Relaxed surfaces of CdPd5 (Cmmm)

Miller indices refer to the conventional cell with roughly a = 3.9 Å, b = 12.0 Å, c = 4.0 Å. A slab's termination, or an adsorbate's site, needn't be the most stable one. Unless it was free, the lattice is the bulk crystal's, which may come from another functional.

A (131) slab (4 Cd and 20 Pd atoms), relaxed in RPBE:
24
Lattice="5.6868 0 0 -1.515 7.4526 0 0 0 21.4044" pbc="T T F"
Cd 2.797 1.632 7.073
Pd -0.052 1.633 7.231
Pd -0.104 6.569 7.227
Pd 2.743 6.564 7.226
Pd 1.333 4.128 7.272
Pd 4.193 4.116 7.262
Pd 2.852 0.012 9.507
Pd 1.402 2.5 9.535
Pd 4.23 2.504 9.547
Cd -1.508 7.441 9.528
Pd -0.057 4.949 9.574
Pd 2.78 4.949 9.56
Pd 1.448 0.877 11.83
Pd 4.298 0.877 11.845
Pd -0.011 3.326 11.87
Pd 2.847 3.323 11.858
Cd 1.384 5.838 11.877
Pd 4.225 5.814 11.897
Pd 0.057 1.698 14.132
Pd 2.884 1.71 14.142
Pd 1.443 4.193 14.174
Pd -0.02 6.71 14.177
Pd 2.819 6.715 14.179
Cd 4.28 4.194 14.331

A (131) slab with H added as an adsorbate (8 Cd, 1 H and 40 Pd atoms), relaxed in RPBE with the first 24 atoms held:
49
Lattice="4.1718 7.4526 0 -7.2018 7.4526 0 0 0 21.4044" pbc="T T F"
Cd -4.405 9.085 5.823
Cd 1.282 9.085 5.823
Pd -0.052 1.633 5.981
Pd -1.494 4.116 6.012
Pd 1.333 4.128 6.022
Pd -5.791 6.569 5.977
Pd -2.944 6.564 5.976
Pd -0.104 6.569 5.977
Pd 2.743 6.564 5.976
Pd -1.567 9.086 5.981
Pd -3.009 11.568 6.012
Pd -0.182 11.58 6.022
Pd -1.456 2.504 8.297
Pd -2.907 4.949 8.31
Pd -0.057 4.949 8.324
Cd -1.508 7.441 8.278
Pd -4.349 7.465 8.257
Pd 1.337 7.465 8.257
Pd -5.8 9.953 8.285
Pd -2.971 9.956 8.297
Pd -0.113 9.953 8.285
Pd -4.422 12.402 8.31
Pd -1.572 12.401 8.324
Cd -3.023 14.894 8.278
Pd -2.84 3.326 10.611
Pd -0.008 3.329 10.632
Cd -4.305 5.837 10.628
Pd -1.462 5.816 10.644
Cd 1.384 5.839 10.627
Pd -5.753 8.331 10.591
Pd -2.91 8.332 10.595
Pd -0.066 8.334 10.583
Pd 2.78 8.332 10.601
Pd -4.361 10.777 10.618
Pd -1.526 10.781 10.622
Pd -2.981 13.264 10.647
Pd 0.036 1.693 12.92
Pd -5.703 6.688 12.933
Pd -2.86 6.715 12.924
Pd -0.015 6.714 12.924
Pd 2.82 6.722 12.933
Pd -4.294 9.145 12.922
Pd -1.453 9.15 12.884
Pd 1.371 9.164 12.898
Pd -0.071 11.641 12.927
Pd 1.443 4.227 12.978
Cd -1.415 4.203 13.079
Cd -2.913 11.646 13.077
H -5.71 9.968 13.631

A (131) slab with H added as an adsorbate (8 Cd, 1 H and 40 Pd atoms), relaxed in RPBE with the first 24 atoms held:
49
Lattice="4.1718 7.4526 0 -7.2018 7.4526 0 0 0 21.4044" pbc="T T F"
Cd -4.405 9.085 5.823
Cd 1.282 9.085 5.823
Pd -0.052 1.633 5.981
Pd -1.494 4.116 6.012
Pd 1.333 4.128 6.022
Pd -5.791 6.569 5.977
Pd -2.944 6.564 5.976
Pd -0.104 6.569 5.977
Pd 2.743 6.564 5.976
Pd -1.567 9.086 5.981
Pd -3.009 11.568 6.012
Pd -0.182 11.58 6.022
Pd -1.456 2.504 8.297
Pd -2.907 4.949 8.31
Pd -0.057 4.949 8.324
Cd -1.508 7.441 8.278
Pd -4.349 7.465 8.257
Pd 1.337 7.465 8.257
Pd -5.8 9.953 8.285
Pd -2.971 9.956 8.297
Pd -0.113 9.953 8.285
Pd -4.422 12.402 8.31
Pd -1.572 12.401 8.324
Cd -3.023 14.894 8.278
Pd -2.844 3.318 10.609
Pd -0.013 3.326 10.624
Cd 1.386 5.834 10.628
Pd -5.753 8.332 10.589
Pd -2.907 8.324 10.601
Pd -0.066 8.326 10.578
Pd 2.783 8.326 10.597
Pd -4.351 10.773 10.61
Pd -1.522 10.773 10.626
Cd -4.303 5.835 10.656
Pd -1.463 5.814 10.651
Pd -2.974 13.268 10.652
Pd 0.058 1.689 12.889
Pd 1.439 4.189 12.927
Pd -0.012 6.704 12.93
Pd 2.824 6.713 12.931
Pd -1.454 9.14 12.885
Pd -4.314 9.171 12.894
Pd 1.37 9.157 12.889
Pd -5.717 6.722 12.998
Pd -2.846 6.73 12.998
Pd -0.07 11.623 12.982
Cd -1.405 4.193 13.08
Cd -2.921 11.648 13.085
H -4.293 5.842 13.686

A (131) slab with H added as an adsorbate (8 Cd, 1 H and 40 Pd atoms), relaxed in RPBE with the first 24 atoms held:
49
Lattice="4.1718 7.4526 0 -7.2018 7.4526 0 0 0 21.4044" pbc="T T F"
Cd -4.405 9.085 5.823
Cd 1.282 9.085 5.823
Pd -0.052 1.633 5.981
Pd -1.494 4.116 6.012
Pd 1.333 4.128 6.022
Pd -5.791 6.569 5.977
Pd -2.944 6.564 5.976
Pd -0.104 6.569 5.977
Pd 2.743 6.564 5.976
Pd -1.567 9.086 5.981
Pd -3.009 11.568 6.012
Pd -0.182 11.58 6.022
Pd -1.456 2.504 8.297
Pd -2.907 4.949 8.31
Pd -0.057 4.949 8.324
Cd -1.508 7.441 8.278
Pd -4.349 7.465 8.257
Pd 1.337 7.465 8.257
Pd -5.8 9.953 8.285
Pd -2.971 9.956 8.297
Pd -0.113 9.953 8.285
Pd -4.422 12.402 8.31
Pd -1.572 12.401 8.324
Cd -3.023 14.894 8.278
Pd -2.844 3.32 10.612
Pd -0.007 3.325 10.63
Cd -4.305 5.833 10.626
Pd -1.464 5.809 10.643
Cd 1.382 5.838 10.631
Pd -5.753 8.331 10.587
Pd -2.91 8.327 10.598
Pd -0.068 8.332 10.587
Pd 2.777 8.332 10.611
Pd -4.358 10.775 10.612
Pd -1.529 10.777 10.623
Pd -2.981 13.263 10.654
Pd 0.079 1.694 12.939
Pd 1.448 4.191 12.936
Pd -5.696 6.692 12.93
Pd -2.871 6.708 12.928
Pd -0.038 6.689 12.93
Pd -1.462 9.135 12.891
Pd 1.351 9.147 12.94
Pd -4.324 9.156 12.901
Pd -0.077 11.632 12.927
Pd 2.813 6.686 12.981
Cd -1.413 4.185 13.075
Cd -2.916 11.628 13.082
H 2.801 8.386 13.683

A (131) slab with S added as an adsorbate (8 Cd, 40 Pd and 1 S atoms), relaxed in RPBE with the first 24 atoms held:
49
Lattice="4.1718 7.4526 0 -7.2018 7.4526 0 0 0 21.4044" pbc="T T F"
Cd -4.405 9.085 5.823
Cd 1.282 9.085 5.823
Pd -0.052 1.633 5.981
Pd -1.494 4.116 6.012
Pd 1.333 4.128 6.022
Pd -5.791 6.569 5.977
Pd -2.944 6.564 5.976
Pd -0.104 6.569 5.977
Pd 2.743 6.564 5.976
Pd -1.567 9.086 5.981
Pd -3.009 11.568 6.012
Pd -0.182 11.58 6.022
Pd -1.456 2.504 8.297
Pd -2.907 4.949 8.31
Pd -0.057 4.949 8.324
Cd -1.508 7.441 8.278
Pd -4.349 7.465 8.257
Pd 1.337 7.465 8.257
Pd -5.8 9.953 8.285
Pd -2.971 9.956 8.297
Pd -0.113 9.953 8.285
Pd -4.422 12.402 8.31
Pd -1.572 12.401 8.324
Cd -3.023 14.894 8.278
Pd -2.846 3.315 10.612
Pd -0.014 3.324 10.62
Cd -4.303 5.828 10.647
Cd 1.386 5.828 10.618
Pd -5.755 8.329 10.593
Pd -2.911 8.324 10.604
Pd -0.072 8.322 10.578
Pd 2.782 8.319 10.594
Pd -4.352 10.751 10.622
Pd -1.527 10.771 10.633
Pd -1.471 5.804 10.661
Pd -2.968 13.251 10.663
Pd 0.013 1.696 12.892
Pd 1.435 4.186 12.926
Pd -0.002 6.685 12.919
Pd 2.797 6.702 12.925
Pd -1.425 9.141 12.893
Pd 1.364 9.142 12.886
Pd -4.321 9.181 12.931
Pd -0.07 11.613 12.946
Pd -5.79 6.668 12.988
Pd -2.786 6.664 12.995
Cd -1.403 4.16 13.083
Cd -2.927 11.625 13.085
S -4.288 7.504 14.474

A (131) slab with S added as an adsorbate (8 Cd, 40 Pd and 1 S atoms), relaxed in RPBE with the first 24 atoms held:
49
Lattice="4.1718 7.4526 0 -7.2018 7.4526 0 0 0 21.4044" pbc="T T F"
Cd -4.405 9.085 5.823
Cd 1.282 9.085 5.823
Pd -0.052 1.633 5.981
Pd -1.494 4.116 6.012
Pd 1.333 4.128 6.022
Pd -5.791 6.569 5.977
Pd -2.944 6.564 5.976
Pd -0.104 6.569 5.977
Pd 2.743 6.564 5.976
Pd -1.567 9.086 5.981
Pd -3.009 11.568 6.012
Pd -0.182 11.58 6.022
Pd -1.456 2.504 8.297
Pd -2.907 4.949 8.31
Pd -0.057 4.949 8.324
Cd -1.508 7.441 8.278
Pd -4.349 7.465 8.257
Pd 1.337 7.465 8.257
Pd -5.8 9.953 8.285
Pd -2.971 9.956 8.297
Pd -0.113 9.953 8.285
Pd -4.422 12.402 8.31
Pd -1.572 12.401 8.324
Cd -3.023 14.894 8.278
Pd -2.847 3.318 10.614
Pd -0.021 3.318 10.637
Cd -4.301 5.834 10.629
Pd -1.46 5.805 10.638
Cd 1.387 5.829 10.617
Pd -5.755 8.331 10.58
Pd -2.911 8.33 10.602
Pd -0.065 8.328 10.579
Pd 2.779 8.324 10.615
Pd -4.355 10.762 10.624
Pd -1.532 10.773 10.622
Pd -2.96 13.255 10.673
Pd -0.026 1.721 12.945
Pd 1.409 4.21 12.925
Pd -2.855 6.689 12.927
Pd -0.029 6.7 12.912
Pd 2.779 6.68 12.94
Pd -4.295 9.14 12.936
Pd -1.462 9.124 12.884
Pd 1.343 9.152 12.907
Pd -0.101 11.626 12.92
Pd -5.75 6.624 13.032
Cd -1.447 4.207 13.084
Cd -2.945 11.604 13.088
S -5.771 8.382 14.483

A (131) slab with S added as an adsorbate (8 Cd, 40 Pd and 1 S atoms), relaxed in RPBE with the first 24 atoms held:
49
Lattice="4.1718 7.4526 0 -7.2018 7.4526 0 0 0 21.4044" pbc="T T F"
Cd -4.405 9.085 5.823
Cd 1.282 9.085 5.823
Pd -0.052 1.633 5.981
Pd -1.494 4.116 6.012
Pd 1.333 4.128 6.022
Pd -5.791 6.569 5.977
Pd -2.944 6.564 5.976
Pd -0.104 6.569 5.977
Pd 2.743 6.564 5.976
Pd -1.567 9.086 5.981
Pd -3.009 11.568 6.012
Pd -0.182 11.58 6.022
Pd -1.456 2.504 8.297
Pd -2.907 4.949 8.31
Pd -0.057 4.949 8.324
Cd -1.508 7.441 8.278
Pd -4.349 7.465 8.257
Pd 1.337 7.465 8.257
Pd -5.8 9.953 8.285
Pd -2.971 9.956 8.297
Pd -0.113 9.953 8.285
Pd -4.422 12.402 8.31
Pd -1.572 12.401 8.324
Cd -3.023 14.894 8.278
Pd -2.836 3.312 10.596
Pd 0.002 3.319 10.632
Cd -4.304 5.832 10.621
Pd -5.755 8.323 10.576
Pd -2.908 8.324 10.595
Pd -0.07 8.317 10.6
Pd 2.782 8.313 10.619
Pd -4.371 10.776 10.619
Pd -1.535 10.775 10.613
Pd -1.458 5.819 10.657
Cd 1.381 5.831 10.66
Pd -2.984 13.272 10.657
Pd 0.055 1.684 12.883
Pd -5.696 6.692 12.928
Pd -2.887 6.705 12.931
Pd -4.318 9.14 12.877
Pd -1.473 9.145 12.883
Pd 1.358 9.178 12.889
Pd -0.083 11.639 12.916
Pd 1.446 4.125 13.041
Pd -0.086 6.742 13.045
Pd 2.87 6.743 13.038
Cd -2.9 11.621 13.048
Cd -1.439 4.177 13.052
S 1.397 5.862 14.52
